Relaxed structures: amorphous Ti45Hf31W15Ta9 oxide

A learned potential made each cell by melting and quenching, and DFT then relaxed it at 0 K.

A cell of the glass, with its volume free (Hf10O68Ta2Ti14W5), relaxed in r2SCAN+rVV10:
99
Lattice="10.6768 0 0 0 10.6768 0 0 0 10.6768" pbc="T T T"
O 3.974 1.459 0.02
O 9.096 6.082 0.105
O 4.149 5.56 0.215
O 2.82 8.962 0.272
Hf 0.828 9.843 0.381
Ti 7.069 4.63 0.511
Hf 3.698 3.455 0.583
O 10.64 0.922 0.825
O 7.667 8.631 0.818
O 10.087 3.428 0.931
Ti 9.27 7.651 0.896
O 0.512 7.903 1.323
O 7.569 2.998 1.444
O 5.054 7.972 1.436
Ti 6.199 9.387 1.724
O 2.973 7.018 1.756
O 2.188 2.512 1.911
O 6.354 5.545 1.873
O 7.209 0.4 2.108
O 2.094 10.46 2.055
Ta 0.156 2.276 2.177
Ti 3.208 8.893 2.173
O 3.691 4.589 2.437
Ti 4.704 6.223 2.376
O 5.137 2.101 2.627
O 4.557 10.15 2.595
O 9.211 7.126 2.697
W 6.944 2.132 2.892
O 10.291 9.595 2.916
Hf 3.279 1.105 3.103
O 1.032 5.887 3.074
O 9.132 1.72 3.167
W 0.277 7.449 3.21
O 7.048 8.94 3.449
O 0.424 3.629 3.559
Ti 2.225 4.349 3.627
O 1.887 8.511 3.6
Hf 8.541 10.369 3.605
O 0.812 1.205 3.946
O 7.074 3.557 3.994
O 4.921 7.115 3.981
O 3.017 2.738 4.353
Ti 0.899 10.144 4.408
O 7.153 0.99 4.642
O 2.809 10.598 4.732
O 7.479 6.335 4.77
O 2.784 5.395 4.88
O 10.542 7.774 5.003
Ti 6.182 8.096 4.998
O 9.731 10.228 5.197
Ti 10.379 2.781 5.257
O 9.076 4.088 5.443
O 5.479 4.712 5.503
W 7.337 4.756 5.521
O 5.256 9.514 5.633
O 7.968 8.564 5.992
O 4.522 1.47 6.098
O 1.092 3.497 6.095
Ti 3.051 2.565 6.197
Hf 4.019 5.832 6.387
Hf 3.349 9.55 6.45
O 1.078 9.774 6.436
Hf 6.381 1.174 6.543
O 10.061 1.579 6.525
W 9.653 8.723 6.51
O 5.702 7.168 6.626
O 3.146 7.648 6.583
O 7.014 3.046 6.849
O 3.163 4.059 7.229
O 7.571 5.394 7.341
O 2.049 1.58 7.406
O 9.925 7.29 7.558
Ti 0.477 0.532 7.764
O 9.456 9.976 7.872
O 5.13 5.177 8.119
O 6.644 10.59 8.107
Hf 1.323 3.586 8.284
O 3.831 10.25 8.269
Ti 6.116 6.899 8.392
O 5.487 2.142 8.489
Ti 6.384 3.868 8.53
O 10.584 4.856 8.467
O 7.659 7.837 8.747
Hf 8.976 5.869 8.765
O 0.012 2.12 8.95
O 1.149 10.385 9.209
O 4.725 7.726 9.274
Ta 4.938 0.548 9.387
O 2.08 6.688 9.445
O 8.203 3.709 9.465
Hf 7.905 9.731 9.573
O 6.887 5.675 9.678
O 2.348 3.72 9.95
O 8.358 0.94 10.086
Ti 9.369 2.371 10.173
O 9.76 9.046 10.34
W 3.395 7.154 10.435
O 5.687 3.633 10.511
O 5.988 10.14 10.563

A cell of the glass, with its volume free (Hf9O68Ta4Ti14W4), relaxed in r2SCAN+rVV10:
99
Lattice="10.8704 0 0 0 10.8704 0 0 0 10.8704" pbc="T T T"
Hf 7.734 2.103 0.119
O 10.198 8.018 0.145
O 0.054 10.825 0.191
O 5.767 10.007 0.293
O 4.891 5.386 0.656
Ti 1.063 7.456 0.671
O 1.863 1.438 0.88
W 4.426 7.244 1.213
O 1.683 9.063 1.239
O 9.063 1.212 1.441
O 0.04 3.342 1.495
O 8.336 6.123 1.454
O 2.726 6.64 1.546
Ta 9.878 4.841 1.83
O 6.629 1.231 1.906
Hf 0.099 1.354 1.89
Hf 6.63 4.895 1.854
O 8.227 3.498 1.964
Ta 5.487 10.532 2.034
O 0.398 6.253 2.054
O 4.214 8.76 2.211
O 6.011 6.891 2.257
O 3.729 0.205 2.473
O 5.139 3.471 2.48
Ti 2.335 9.804 2.779
Ti 8.178 1.721 3.164
O 2.438 4.357 3.218
O 6.529 9.583 3.232
O 0.837 0.003 3.324
Hf 2.124 6.452 3.578
O 10.03 1.887 3.725
W 3.874 3.435 3.728
O 9.641 4.917 3.699
O 6.892 5.13 3.876
O 2.069 8.399 3.869
O 4.101 6.398 3.969
O 8.486 10.868 3.989
O 7.778 7.488 4.231
O 3.313 1.832 4.255
Ti 5.91 6.735 4.28
O 7.188 2.288 4.558
Ti 10.301 0.385 4.905
Ta 7.639 9.262 4.879
Ti 8.517 5.482 5.053
O 4.61 4.089 5.19
O 1.313 5.86 5.336
O 5.639 8.334 5.375
O 9.697 9.444 5.426
O 1.466 3.061 5.718
O 3.472 10.498 5.748
O 6.373 10.634 5.723
O 9.716 6.734 5.805
Ti 2.495 1.187 5.91
O 0.777 0.486 6.134
O 6.512 5.981 6.138
Ti 7.169 1.379 6.194
O 9.207 1.398 6.25
O 8.824 4.377 6.409
W 1.503 4.585 6.589
O 7.925 8.45 6.747
Ta 4.754 9.461 6.692
Ti 9.823 8.122 6.841
O 5.98 2.474 7.065
Hf 5.327 4.476 7.077
O 3.134 4.804 7.21
O 3.315 1.903 7.261
O 3.456 8.249 7.328
O 0.704 7.919 7.496
O 7.642 0.413 7.806
O 0.279 4.577 7.912
Hf 6.937 7.005 7.956
O 4.989 0.001 8.051
Hf 9.534 1.004 8.198
O 5.917 8.707 8.204
O 7.092 4.736 8.321
O 5.081 6.084 8.358
Hf 9.139 4.587 8.464
O 8.969 6.707 8.477
Ti 2.087 8.192 8.535
O 10.052 9.878 8.454
Ti 4.736 1.796 8.627
O 0.661 1.549 8.937
O 4.733 3.645 8.973
O 8.931 2.69 9.247
Hf 6.632 10.261 9.349
O 1.961 9.847 9.366
O 3.36 1.253 9.773
Ti 5.644 5.033 9.848
O 6.157 1.427 9.859
O 1.735 7.045 9.931
O 8.021 8.735 10.001
O 8.488 0.31 10.078
W 1.686 0.661 10.095
O 6.9 6.534 10.101
Ti 9.634 9.672 10.19
O 9.632 5.195 10.496
O 4.405 7.862 10.485
Ti 8.639 6.85 10.584
O 6.808 3.907 10.861

A cell of the glass, with its volume free (Hf10O68Ta2Ti14W5), relaxed in r2SCAN+rVV10:
99
Lattice="11.2079 0 0 0 11.2079 0 0 0 11.2079" pbc="T T T"
Hf 5.719 11.082 0.054
Ti 3.213 1.543 0.527
O 4.014 3.164 0.714
O 2.043 4.693 0.719
Ta 9.303 3.417 0.753
O 9.659 9.661 0.77
Hf 0.589 6.064 1.183
O 6.369 9.438 1.163
O 9.737 1.726 1.39
O 10.619 4.448 1.587
O 1.309 7.917 1.598
O 4.86 0.765 1.726
Ta 8.04 10.06 1.65
O 10.023 6.916 1.856
O 2.285 1.812 2.069
O 8.161 3.519 2.329
Hf 2.999 3.879 2.378
O 4.28 5.472 2.404
O 7.485 0.448 2.555
O 1.502 10.605 2.849
O 1.433 5.352 3.099
O 3.411 7.962 3.076
Ti 1.645 8.81 3.076
O 8.341 8.793 3.11
Hf 8.848 1.945 3.249
Ti 9.819 7.521 3.453
Hf 5.583 1.034 3.614
O 4.608 2.978 3.63
O 6.274 6.873 3.588
W 4.465 6.665 3.738
Ti 2.03 0.864 3.768
O 10.057 0.268 3.956
O 1.82 3.085 3.998
O 0.12 8.357 4.065
O 10.318 3.046 4.225
O 3.697 0.359 4.305
W 0.405 4.287 4.306
O 10.358 5.765 4.349
O 5.86 10.292 4.41
O 7.352 1.783 4.615
Hf 6.944 8.503 4.715
O 3.74 5.538 5.009
O 8.737 7.376 5.113
O 4.854 8.106 5.149
O 2.417 9.348 5.091
Ti 4.214 9.831 5.371
O 1.281 0.974 5.454
Ti 4.71 3.481 5.453
O 8.327 9.948 5.52
W 9.74 10.981 5.649
O 5.311 1.832 5.891
O 0.752 4.567 6.03
O 5.939 4.59 6.109
Ti 9.676 6.234 6.135
Ti 1.27 8.766 6.434
Ti 7.115 1.589 6.548
O 3.133 3.404 6.503
O 1.674 7.009 6.464
O 10.943 9.943 6.461
O 9.163 1.201 6.552
O 6.902 7.958 6.667
Ti 2.001 1.874 6.914
O 8.41 5.407 6.938
Hf 2.632 5.397 7.02
O 4.609 9.859 7.111
O 6.816 0.041 7.163
Hf 6.475 6.056 7.424
O 10.501 7.194 7.537
O 4.342 6.268 7.695
O 2.897 0.784 7.937
O 0.6 2.384 7.894
O 1.93 9.417 7.875
O 7.137 2.636 8.11
Hf 6.759 9.431 8.109
O 8.544 9.76 8.835
O 2.196 4.866 8.871
Hf 3.516 10.265 8.864
O 6.148 7.637 9.007
O 6.5 5.074 9.101
O 4.55 3.446 9.363
W 10.413 7.394 9.394
Ti 4.49 7.03 9.452
O 5.528 10.222 9.465
W 6.37 3.268 9.615
Ti 0.305 2.145 9.676
O 3.454 8.406 9.711
O 10.866 9.05 9.799
O 10.625 0.582 9.896
O 8.818 7.077 9.924
O 10.375 3.355 10.282
Ti 9.472 10.448 10.271
Ti 3.128 4.311 10.357
O 0.27 6.331 10.392
O 6.01 1.692 10.497
O 1.981 2.292 10.504
O 3.616 0.003 10.735
O 4.143 5.757 10.693
O 7.691 3.656 10.854
O 7.846 11.095 11.095

A cell of the glass, with its volume free (Hf10O70Ta4Ti14W4), relaxed in r2SCAN+rVV10:
102
Lattice="10.8028 0 0 0 10.8028 0 0 0 10.8028" pbc="T T T"
Ti 7.751 8.18 0.004
Ti 7.664 3.552 0.186
O 10.761 1.353 0.348
O 4.562 3.291 0.263
O 6.149 0.094 0.523
O 1.201 7.221 0.629
Ti 3.515 2.022 0.805
O 3.538 5.828 0.796
O 3.514 8.783 1.041
O 9.312 3.422 1.214
Hf 10.2 6.257 1.345
O 2.44 0.273 1.44
O 1.924 2.913 1.414
Ti 1.752 9.112 1.467
O 7.04 2.438 1.597
Ta 5.25 8.38 1.711
O 7.327 8.529 1.738
Ti 0.974 1.114 2.007
O 8.558 0.328 2.05
O 9.906 8.019 2.066
Ti 6.01 0.721 2.277
O 4.504 1.57 2.312
O 8.345 5.773 2.29
O 0.309 10.329 2.468
O 0.572 5.204 2.566
Ta 8.641 2.157 2.747
O 5.146 6.91 2.76
O 10.625 2.386 3.025
O 1.779 8.176 2.975
O 5.383 9.772 3.046
Ti 1.611 3.908 3.062
Hf 9.288 9.529 3.103
O 3.144 4.748 3.463
O 6.919 1.31 3.836
O 1.93 1.834 3.913
O 8.362 3.534 4.026
Ta 7.763 5.4 3.991
Ti 4.423 5.676 4.348
O 9.218 0.968 4.434
O 5.993 4.468 4.361
O 7.724 9.497 4.467
O 6.804 6.886 4.743
O 10.589 9.049 4.725
O 2.99 10.141 4.726
O 0.679 4.065 4.841
O 3.851 7.489 4.868
Hf 1.986 8.297 4.894
O 9.304 5.728 5.028
Hf 5.742 8.559 4.96
Hf 0.012 2.091 5.137
O 4.373 1.908 5.232
W 2.829 1.008 5.418
W 7.505 0.39 5.453
O 0.951 6.59 5.561
O 0.789 0.408 5.81
O 5.888 10.501 5.794
O 4.135 4.952 5.956
W 10.787 5.217 6.104
Hf 5.44 3.444 6.162
O 7.128 1.997 6.406
O 1.91 2.494 6.381
Ti 10.481 9.716 6.419
O 9.81 3.145 6.55
O 8.803 10.734 6.65
O 5.496 8.236 6.839
O 1.432 8.854 6.814
O 9.425 8.256 7.027
O 3.171 0.437 7.159
O 1.181 4.751 7.431
O 9.404 5.45 7.532
O 6.701 4.109 7.642
O 4.273 2.941 7.849
Hf 8.334 2.933 7.895
Ti 2.227 3.339 8.016
O 0.132 10.332 8.344
Ta 9.222 7.082 8.423
Ti 4.218 0.287 8.617
O 5.024 5.938 8.64
O 6.086 10.76 8.61
Hf 5.221 7.814 8.689
O 7.404 7.733 8.85
Hf 1.604 8.843 8.822
O 0.234 7.372 8.879
O 3.69 9.384 8.913
O 8.89 1.197 9.078
O 0.951 2.646 9.11
O 2.863 7.186 9.242
Hf 5.188 4.149 9.329
O 2.919 4.481 9.421
O 9.135 3.752 9.595
O 6.808 2.432 9.65
Ti 7.182 0.528 9.864
O 3.447 1.174 9.923
Ti 10.188 10.785 9.909
O 8.559 9.82 10.276
Ti 10.679 3.221 10.485
W 2.277 5.966 10.463
O 9.048 6.865 10.502
O 6.712 4.926 10.604
O 0.802 9.629 10.582
O 0.571 4.933 10.708
O 5.827 8.037 10.676

A cell of the glass, with its volume free (Hf10O68Ta2Ti14W5), relaxed in r2SCAN+rVV10:
99
Lattice="10.7127 0 0 0 10.7127 0 0 0 10.7127" pbc="T T T"
O 8.648 3.462 0.147
O 1.411 9.879 0.082
O 1.177 3.674 0.173
O 4.336 4.857 0.153
O 9.42 8.461 0.449
O 3.719 8.587 0.535
Ta 10.004 10.191 0.57
O 4.597 2.045 0.72
O 8.425 0.325 1.079
O 1.379 7.344 1.309
O 6.39 4.592 1.378
O 5.703 7.068 1.381
O 5.961 10.426 1.639
Ta 7.908 3.461 1.85
O 2.549 1.942 2.108
Hf 1.415 3.63 2.115
O 2.704 5.104 2.147
Hf 4.662 5.421 2.315
Hf 4.753 8.829 2.312
O 0.148 10.171 2.254
O 6.474 2.196 2.424
Hf 4.481 1.637 2.777
O 8.687 4.825 2.795
O 3.604 7.25 2.808
O 3.51 10.371 2.769
O 8.925 2.081 2.862
Hf 7.541 0.524 2.986
O 0.549 5.187 3.205
Hf 1.666 0.483 3.267
Ti 1.957 6.639 3.338
O 0.602 2.333 3.492
O 4.366 3.563 3.488
O 9.757 7.307 3.487
O 8.584 9.606 3.59
O 1.351 8.461 3.854
O 5.413 5.873 4.122
W 10.241 8.956 4.106
Ti 9.692 5.538 4.199
O 5.537 8.717 4.228
O 5.604 0.626 4.445
O 0.126 0.071 4.637
O 2.861 1.231 4.729
Hf 9.885 1.957 4.837
O 2.768 5.911 4.812
O 7.98 1.202 4.956
O 6.579 3.6 5.064
O 9.277 3.86 5.282
O 8.129 6.188 5.262
Hf 4.552 4.421 5.407
Hf 6.356 7.104 5.389
O 0.135 5.909 5.68
O 2.527 3.711 5.794
Ti 5.359 9.957 5.779
Ti 6.516 1.971 5.919
O 10.054 8.616 5.853
Ti 2.793 2.011 6.317
O 4.659 2.51 6.271
Ti 7.778 4.582 6.317
O 6.99 8.833 6.272
O 0.653 1.987 6.355
Ti 1.657 5.41 6.384
O 6.074 5.502 6.588
O 4.624 7.99 6.643
O 3.793 10.604 6.789
O 6.338 0.317 6.964
O 9.382 0.505 7.102
O 1.875 7.257 7.092
O 3.661 5.474 7.237
O 7.464 2.808 7.331
Ti 0.426 8.416 7.487
Hf 7.975 9.873 7.642
O 1.055 10.06 7.612
W 0.11 1.266 8.03
O 1.176 4.597 8.001
O 8.541 4.958 7.998
W 3.758 7.11 7.997
O 9.174 8.286 8.149
O 2.04 1.454 8.309
Ti 3.127 10.57 8.45
O 9.948 2.701 8.602
O 4.056 3.002 8.807
O 3.061 8.747 8.786
Ti 8.136 3.53 9.003
O 5.128 6.937 9.155
O 0.551 7.984 9.293
O 4.548 0.127 9.544
O 6.462 4.453 9.483
O 7.198 10.013 9.451
O 10.262 0.361 9.604
O 2.533 6.461 9.637
Ti 1.194 5.049 9.707
Ti 9.408 7.273 9.749
O 6.62 2.031 9.889
O 10.282 5.735 10.083
O 7.689 6.782 10.092
W 5.044 3.3 10.17
Ti 6.125 0.339 10.45
Ti 6.149 6.118 10.554
W 2.078 8.191 10.649

A cell of the glass, with its volume free (Hf9O66Ta2Ti14W5), relaxed in r2SCAN+rVV10:
96
Lattice="10.6477 0 0 0 10.6477 0 0 0 10.6477" pbc="T T T"
O 7.888 4.774 0.082
O 8.786 7.531 0.146
Ti 0.829 5.281 0.166
Hf 7.228 9.09 0.151
O 5.03 3.13 0.442
O 2.839 10.154 0.598
O 6.324 0.529 0.833
O 2.462 2.247 0.792
Ti 6.714 2.255 0.79
O 0.095 8.79 0.916
Ti 4.749 7.316 1.045
O 6.641 7.197 1.063
O 9.99 5.598 1.34
W 8.245 6.09 1.34
O 2.707 7.839 1.319
O 1.941 5.265 1.514
Ti 3.857 2.271 1.919
O 8.218 2.709 1.92
O 7.802 9.595 2.035
O 5.006 8.955 2.175
O 9.875 0.772 2.413
Ti 2.965 9.633 2.37
O 4.395 6.187 2.494
Hf 9.888 9.411 2.589
O 3.988 0.583 2.736
O 5.868 2.26 2.652
O 7.329 5.266 2.714
Ti 2.674 6.38 2.786
O 9.011 7.432 2.77
Hf 6.029 10.538 2.911
O 1.287 9.781 2.961
O 3.3 3.31 3.203
W 9.461 2.252 3.349
O 0.278 3.234 3.261
Ti 6.748 3.701 3.55
O 2.976 8.123 3.854
O 7.508 0.499 4.186
O 2.084 5.56 4.315
O 8.242 3.262 4.426
Hf 1.949 3.631 4.622
Ti 8.861 7.325 4.591
O 9.516 9.159 4.647
O 9.616 5.719 4.822
O 4.97 9.637 4.816
O 5.711 4.085 4.902
O 9.826 1.466 5.04
O 7.167 7.404 5.069
O 2.31 1.518 5.299
O 4.643 6.625 5.369
W 3.953 8.26 5.374
Ti 8.534 10.543 5.576
O 0.353 3.609 6.011
O 3.221 3.639 6.282
Hf 4.923 4.903 6.501
O 7.455 9.572 6.541
O 4.984 1.779 6.645
O 2.602 8.161 6.585
Hf 9.942 5.224 6.678
O 7.618 1.581 6.89
W 3.048 1.694 6.922
Ti 10.112 2.166 6.902
O 9.004 7.161 6.941
Ta 7.014 7.7 7.028
O 9.818 0.234 7.089
O 6.485 5.915 7.25
O 0.866 6.268 7.274
O 5.149 8.435 7.294
O 3.375 0.001 7.513
O 8.95 3.624 7.491
O 1.254 1.902 7.631
W 6.282 1.903 7.965
O 3.623 5.72 7.962
Ti 2.288 6.938 8.071
O 5.518 3.709 8.191
O 5.748 0.37 8.73
Ti 4.494 9.461 8.652
O 3.31 2.384 8.787
O 7.614 8.1 8.81
O 0.192 8.966 8.766
Ti 9.982 0.046 8.935
O 9.91 1.977 8.931
Hf 9.602 7.412 8.942
O 9.714 5.395 8.967
O 2.937 8.489 9.086
Ti 9.009 3.704 9.481
O 7.339 2.457 9.586
Hf 4.062 4.265 9.618
O 2.016 4.358 9.64
Hf 1.396 2.305 9.767
O 1.086 6.94 9.839
O 8.594 10.293 9.918
O 0.937 0.284 9.952
O 5.291 8.81 10.148
Ta 1.546 9.017 10.442
O 4.45 5.998 10.475
O 10.506 3.548 10.6
